Relaxed surfaces of TlCd5O7F5H6 (Pm)

Miller indices refer to the conventional cell with roughly a = 7.3 Å, b = 3.5 Å, c = 10.9 Å, beta = 101.0°. A slab's termination, or an adsorbate's site, needn't be the most stable one. Unless it was free, the lattice is the bulk crystal's, which may come from another functional.

A (100) slab (10 Cd, 10 F, 12 H, 14 O and 2 Tl atoms), relaxed in r2SCAN+rVV10 with the first 22 atoms held:
48
Lattice="3.4425 0 0 0 11.1201 0 0 0 28.8307" pbc="T T F"
F 1.721 3.415 11.925
H 1.721 1.657 12.017
O 0 6.137 12.03
Cd 1.721 7.623 11.974
O 0 9.152 12.062
O 1.721 0.69 12.177
H 0 9.564 12.95
Cd 0 4.278 13.246
F 0 2.244 14.296
F 1.721 7.62 14.318
Cd 1.721 0.708 14.431
H 1.721 5.889 14.426
F 0 10.316 14.431
O 1.721 4.917 14.535
Cd 0 8.351 15.65
H 0 2.948 15.907
O 1.721 0.625 16.608
F 0 6.305 16.708
H 1.721 10.086 16.703
O 0 3.297 16.822
Cd 1.721 4.752 16.756
O 1.721 9.092 16.807
F 0 0.232 7.182
F 0 8.558 7.255
Cd 1.721 10.016 7.493
F 1.721 5.213 7.933
Cd 0 6.584 8.542
H 0 1.443 8.557
O 0 1.92 9.414
Cd 1.721 3.385 9.526
O 1.721 7.504 9.649
H 1.721 8.488 9.596
O 1.721 10.254 9.648
F 0 4.705 9.925
Tl 0 10.987 10.737
H 0 5.689 11.165
Tl 0 1.239 17.848
H 0 7.082 18.277
F 1.721 4.782 19.034
Cd 1.721 8.972 19.017
O 1.721 1.854 19.228
H 1.721 2.827 19.241
O 0 7.489 19.169
O 0 10.408 19.337
H 0 10.945 20.138
Cd 0 5.602 20.359
O 1.721 5.531 21.652
H 1.721 5.866 22.549

A (100) slab (10 Cd, 10 F, 12 H, 14 O and 2 Tl atoms), relaxed in r2SCAN+rVV10 with the first 23 atoms held:
48
Lattice="3.4425 0 0 0 11.1201 0 0 0 29.6162" pbc="T T F"
O 1.721 10.394 11.883
Cd 1.721 3.401 12.031
F 0 4.954 11.983
H 1.721 8.735 11.978
O 0 1.945 12.096
O 1.721 7.741 12.082
Tl 0 10.983 13.115
H 0 5.749 13.505
F 1.721 3.415 14.296
Cd 1.721 7.623 14.344
H 1.721 1.657 14.387
O 0 6.137 14.401
O 0 9.152 14.432
O 1.721 0.69 14.547
H 0 9.564 15.321
Cd 0 4.278 15.617
F 0 2.244 16.666
F 1.721 7.62 16.688
Cd 1.721 0.708 16.801
H 1.721 5.889 16.796
F 0 10.316 16.802
O 1.721 4.917 16.905
Cd 0 8.351 18.02
F 1.721 1.98 7.476
Cd 0 2.714 8.562
F 0 8.989 9.483
F 0 0.669 9.621
H 1.721 4.531 9.675
F 1.721 6.161 9.69
Cd 1.721 10.349 9.733
O 1.721 3.546 9.766
Cd 0 6.994 10.826
H 0 1.566 11.197
H 0 2.998 18.354
O 1.721 0.61 18.978
Cd 1.721 4.772 19.076
H 1.721 10.076 19.07
F 0 6.265 19.207
O 1.721 9.081 19.175
O 0 3.371 19.261
Tl 0 1.159 20.245
H 0 6.95 21.005
Cd 1.721 8.867 21.435
O 1.721 1.836 21.601
O 0 10.444 21.649
H 1.721 2.788 21.759
O 0 7.558 21.755
H 0 10.917 22.491

A (101) slab (10 Cd, 10 F, 12 H, 14 O and 2 Tl atoms), relaxed in r2SCAN+rVV10 with the first 24 atoms held:
48
Lattice="3.4425 0 0 0 14.3486 0 0 0 24.2623" pbc="T T F"
F 0 13.334 9.888
F 0 3.708 9.977
O 0 8.569 10.03
H 0 9.366 10.598
Cd 1.721 7.197 10.709
Cd 1.721 2.383 10.786
Cd 1.721 12.066 10.765
H 0 0.395 10.94
H 0 5.152 10.907
O 0 5.932 11.493
F 0 10.752 11.513
O 0 1.15 11.563
F 1.721 3.515 12.748
F 1.721 8.353 12.748
O 1.721 13.071 12.699
Cd 0 4.919 13.469
Cd 0 9.647 13.544
Tl 0 14.192 13.479
H 1.721 11.676 13.602
H 1.721 2.032 13.697
H 1.721 6.901 13.698
O 1.721 10.863 14.184
O 1.721 1.271 14.314
O 1.721 6.111 14.273
O 1.721 8.601 7.211
F 1.721 13.389 7.286
F 1.721 3.766 7.355
Cd 0 0.215 8.029
H 1.721 7.13 8.008
Tl 0 9.538 7.995
H 1.721 2.325 8.136
Cd 0 4.996 8.071
H 1.721 11.844 8.141
O 1.721 6.289 8.559
O 1.721 1.494 8.668
O 1.721 11.068 8.744
F 0 3.715 15.511
F 0 8.488 15.519
O 0 13.392 15.587
Cd 1.721 2.401 16.199
Cd 1.721 11.866 16.221
H 0 14.177 16.165
Cd 1.721 7.11 16.284
H 0 10.012 16.845
H 0 5.297 16.973
F 0 1.461 17.114
O 0 10.933 17.137
O 0 6.222 17.248

A (001) slab (5 Cd, 5 F, 6 H, 7 O and 1 Tl atoms), relaxed in r2SCAN+rVV10 with the first 9 atoms held:
24
Lattice="3.4425 0 0 0 7.2232 0 0 0 24.9331" pbc="T T F"
H 0 1.802 10.681
O 0 0.852 10.92
H 1.721 5.586 10.87
O 1.721 5.502 11.867
Cd 1.721 0.48 12.405
Cd 0 4.226 12.378
F 1.721 2.781 12.847
O 0 0.257 13.876
H 0 6.528 14.089
H 1.721 1.388 7.24
F 0 3.658 7.315
O 1.721 1.289 8.203
Cd 1.721 3.632 8.638
Tl 0 7.082 8.947
O 1.721 5.81 9.12
F 0 3.38 10.175
F 0 4.887 14.554
H 1.721 2.685 14.657
O 1.721 2.557 15.623
Cd 0 1.166 15.888
Cd 1.721 4.752 16.287
F 1.721 7.051 16.429
O 0 4.702 17.581
H 0 4.088 18.317

A (11-2) slab (20 Cd, 20 F, 24 H, 28 O and 4 Tl atoms), relaxed in r2SCAN+rVV10 with the first 48 atoms held:
96
Lattice="8.0016 0 0 3.1616 12.1505 0 0 0 24.127" pbc="T T F"
F 1.98 0.686 10.028
O 7.099 1.935 10.013
O 5.808 4.829 10.04
O 2.745 5.876 10.027
F 9.448 8.884 9.994
O 6.546 9.974 10.046
H 7.121 1.058 10.451
H 6.666 4.794 10.511
H 2.821 4.996 10.496
H 6.613 9.111 10.502
Tl 4.95 2.811 10.567
Cd 4.732 6.774 10.642
Cd 8.488 10.898 10.625
Cd 1.1 2.716 10.694
Cd 8.855 6.775 10.707
Cd 4.555 10.741 10.738
H 2.931 8.748 10.847
H 3.528 0.657 10.862
O 4.398 0.685 11.31
O 3.017 3.556 11.301
F 8.106 4.679 11.331
F 6.81 7.605 11.339
O 3.79 8.735 11.309
F 10.499 11.686 11.307
F 8.5 2.046 12.822
O 5.618 3.296 12.807
O 4.327 6.19 12.833
O 9.266 7.237 12.821
F 7.967 10.245 12.788
O 5.065 11.334 12.84
H 5.64 2.419 13.245
H 5.185 6.154 13.305
H 9.341 6.356 13.289
H 5.132 10.472 13.295
Cd 3.845 0.108 13.419
Tl 3.469 4.172 13.361
Cd 3.251 8.135 13.436
Cd 7.621 4.077 13.487
Cd 7.373 8.136 13.5
Cd 11.075 12.101 13.532
H 9.451 10.109 13.641
H 2.047 2.018 13.656
F 5.856 0.896 14.101
O 2.917 2.046 14.104
O 1.536 4.917 14.095
F 6.625 6.039 14.125
F 5.329 8.966 14.133
O 10.311 10.096 14.103
O 4.154 4.617 7.087
O 8.017 8.718 7.095
O 7.173 3.508 7.163
O 0.532 0.701 7.314
H 8.08 7.779 7.322
H 4.217 3.703 7.427
F 2.876 7.549 7.361
F 6.562 11.477 7.378
H 8.08 3.518 7.516
H 3.691 11.923 7.614
Cd 9.918 9.441 7.845
Cd 2.6 1.294 7.932
Tl 6.565 1.493 7.856
Cd 6.117 5.315 7.851
Cd 2.375 5.434 7.913
Cd 6.126 9.368 7.945
H 4.432 7.394 7.997
H 8.178 11.463 7.99
O 4.569 2.128 8.423
F 8.285 6.136 8.449
O 5.319 7.343 8.419
F 3.952 10.247 8.43
O 9.076 11.466 8.398
F 1.613 3.289 8.485
O 0.442 0.609 15.703
F 6.984 3.391 15.674
O 4.103 4.743 15.705
O 2.788 7.573 15.715
O 7.793 8.66 15.685
F 6.486 11.653 15.658
H 4.148 3.85 16.112
H 7.871 7.74 16.149
H 3.704 11.875 16.124
Cd 2.381 1.6 16.218
Tl 1.82 5.53 16.171
H 3.664 7.528 16.171
Cd 9.831 9.562 16.231
Cd 6.378 1.289 16.278
Cd 6.117 5.557 16.288
Cd 5.874 9.492 16.253
F 4.442 2.195 16.742
F 3.961 10.306 16.742
H 8.087 11.428 16.706
O 8.007 6.345 16.823
H 8.64 3.405 16.904
F 5.14 7.486 16.856
O 9.019 11.439 16.972
O 1.595 3.458 17.054

A (010) slab (30 Cd, 30 F, 36 H, 42 O and 6 Tl atoms), relaxed in r2SCAN+rVV10 with the first 72 atoms held:
144
Lattice="7.2232 0 0 3.0628 21.8476 0 0 0 24.7275" pbc="T T F"
Tl 7.124 0.121 10.642
F 3.397 1.465 10.642
H 1.802 1.927 10.642
O 0.852 2.166 10.642
Cd 4.226 3.624 10.642
O 7.48 5.122 10.642
H 6.528 5.335 10.642
F 4.883 5.832 10.642
Cd 1.104 7.175 10.642
O 4.432 8.808 10.642
H 3.468 8.979 10.642
F 1.754 9.37 10.642
Tl 5.044 11.045 10.642
F 8.54 12.389 10.642
H 6.945 12.851 10.642
O 5.995 13.09 10.642
Cd 2.146 14.547 10.642
O 5.4 16.046 10.642
H 4.448 16.259 10.642
F 2.803 16.756 10.642
Cd 6.247 18.099 10.642
O 9.575 19.732 10.642
H 8.611 19.903 10.642
F 6.897 20.293 10.642
O 5.803 0.469 12.364
H 5.586 2.116 12.364
O 5.502 3.113 12.364
Cd 7.703 3.651 12.364
F 2.781 4.093 12.364
H 2.563 5.813 12.364
O 2.489 6.788 12.364
Cd 4.64 7.366 12.364
F 6.868 7.775 12.364
H 6.629 9.519 12.364
O 6.605 10.5 12.364
Cd 1.599 10.904 12.364
O 3.723 11.393 12.364
H 3.506 13.04 12.364
O 3.422 14.036 12.364
Cd 5.623 14.575 12.364
F 7.924 15.017 12.364
H 7.706 16.737 12.364
O 7.632 17.712 12.364
Cd 9.783 18.29 12.364
F 4.788 18.699 12.364
H 4.548 20.443 12.364
O 4.524 21.423 12.364
Cd 6.742 21.828 12.364
Tl 7.124 0.121 14.085
F 3.397 1.465 14.085
H 1.802 1.927 14.085
O 0.852 2.166 14.085
Cd 4.226 3.624 14.085
O 7.48 5.122 14.085
H 6.528 5.335 14.085
F 4.883 5.832 14.085
Cd 1.104 7.175 14.085
O 4.432 8.808 14.085
H 3.468 8.979 14.085
F 1.754 9.37 14.085
Tl 5.044 11.045 14.085
F 8.54 12.389 14.085
H 6.945 12.851 14.085
O 5.995 13.09 14.085
Cd 2.146 14.547 14.085
O 5.4 16.046 14.085
H 4.448 16.259 14.085
F 2.803 16.756 14.085
Cd 6.247 18.099 14.085
O 9.575 19.732 14.085
H 8.611 19.903 14.085
F 6.897 20.293 14.085
H 4.465 16.363 7.044
Tl 5.05 10.904 7.085
F 8.671 12.624 7.104
H 6.847 12.93 7.093
F 6.689 20.225 7.129
O 5.421 16.272 7.187
O 5.911 13.055 7.312
F 2.646 16.676 7.281
Cd 2.122 14.591 7.406
Cd 6.138 18.196 7.356
H 8.339 20.558 7.395
O 9.139 20.779 7.92
H 3.904 21.313 8.231
H 5.486 2.391 8.483
O 5.551 0.03 8.756
H 2.572 5.862 8.805
Cd 5.636 14.586 8.825
O 1.283 0.032 8.878
O 5.644 3.251 8.892
O 2.567 6.831 8.891
Cd 1.584 11.021 8.871
H 7.745 16.845 8.913
O 7.676 17.825 8.9
Cd 2.585 18.305 8.931
Cd 6.443 21.661 8.949
Cd 7.724 3.633 9.046
Cd 4.589 7.349 8.992
F 6.67 7.663 9.047
O 6.728 10.436 8.997
O 3.672 11.367 8.968
H 3.549 12.979 8.955
O 3.461 13.991 8.971
F 7.903 15.176 9.021
F 4.708 18.825 8.995
F 2.609 4.001 9.053
H 6.756 9.459 9.056
F 2.76 4.253 15.706
F 6.788 7.901 15.733
Cd 5.644 14.556 15.682
F 7.752 14.925 15.675
Cd 9.732 18.272 15.736
F 4.589 18.586 15.681
H 4.675 20.383 15.672
O 4.648 21.36 15.731
O 5.752 0.443 15.76
H 5.629 2.055 15.772
O 5.541 3.067 15.756
H 2.602 5.922 15.814
O 2.533 6.901 15.828
Cd 4.665 7.382 15.796
Cd 8.524 10.737 15.778
O 6.426 10.956 15.85
O 3.564 14.175 15.835
O 7.71 17.755 15.837
Cd 3.664 0.098 15.857
Cd 7.716 3.662 15.902
H 7.715 16.786 15.923
O 3.471 10.954 15.972
H 3.406 13.314 16.244
H 5.985 10.39 16.496
O 3.996 9.855 16.808
Cd 4.202 3.667 17.322
H 3.196 9.634 17.333
O 0.768 2.131 17.415
F 4.727 5.752 17.447
Cd 8.219 7.273 17.371
O 7.501 5.348 17.54
F 3.528 1.7 17.623
H 1.704 2.006 17.634
F 1.546 9.302 17.599
Tl 10.193 21.828 17.642
H 6.545 5.439 17.683
